Relaxed crystal structures

Cu2NiGe (P4/mmm), relaxed in r2SCAN:
{"group": "P4/mmm", "cell": {"a": 3.542, "c": 3.773}, "sites": [["Ge", "1a", 0, 0, 0], ["Ni", "1c", 0.5, 0.5, 0], ["Cu", "2e", 0, 0.5, 0.5]]}

NiCu5Ge2 (P4/mmm), relaxed in r2SCAN:
{"group": "P4/mmm", "cell": {"a": 3.595, "c": 7.49}, "sites": [["Ge", "1a", 0, 0, 0], ["Ge", "1b", 0, 0, 0.5], ["Ni", "1c", 0.5, 0.5, 0], ["Cu", "1d", 0.5, 0.5, 0.5], ["Cu", "4i", 0, 0.5, 0.2496]]}

Cu6GaGe (P4/mmm), relaxed in r2SCAN:
{"group": "P4/mmm", "cell": {"a": 3.654, "c": 7.338}, "sites": [["Ge", "1a", 0, 0, 0], ["Ga", "1b", 0, 0, 0.5], ["Cu", "1c", 0.5, 0.5, 0], ["Cu", "1d", 0.5, 0.5, 0.5], ["Cu", "4i", 0, 0.5, 0.2503]]}

Cu6InGe (P4/mmm), relaxed in r2SCAN:
{"group": "P4/mmm", "cell": {"a": 3.753, "c": 7.427}, "sites": [["Ge", "1a", 0, 0, 0], ["In", "1b", 0, 0, 0.5], ["Cu", "1c", 0.5, 0.5, 0], ["Cu", "1d", 0.5, 0.5, 0.5], ["Cu", "4i", 0, 0.5, 0.2363]]}

Cu6GaGe (P-6m2), relaxed in r2SCAN:
{"group": "P-6m2", "cell": {"a": 5.212, "c": 4.169}, "sites": [["Ge", "1c", "1/3", "2/3", 0], ["Ga", "1f", "2/3", "1/3", 0.5], ["Cu", "3j", 0.8345, 0.1655, 0], ["Cu", "3k", 0.1646, 0.8354, 0.5]]}

Cu6GaGe (R-3m), relaxed in r2SCAN:
{"group": "R-3m", "cell": {"a": 4.11, "c": 20.176}, "sites": [["Ge", "3a", 0, 0, 0], ["Ga", "3b", 0, 0, 0.5], ["Cu", "6c", 0, 0, 0.1244], ["Cu", "6c", 0, 0, 0.2478], ["Cu", "6c", 0, 0, 0.3747]]}
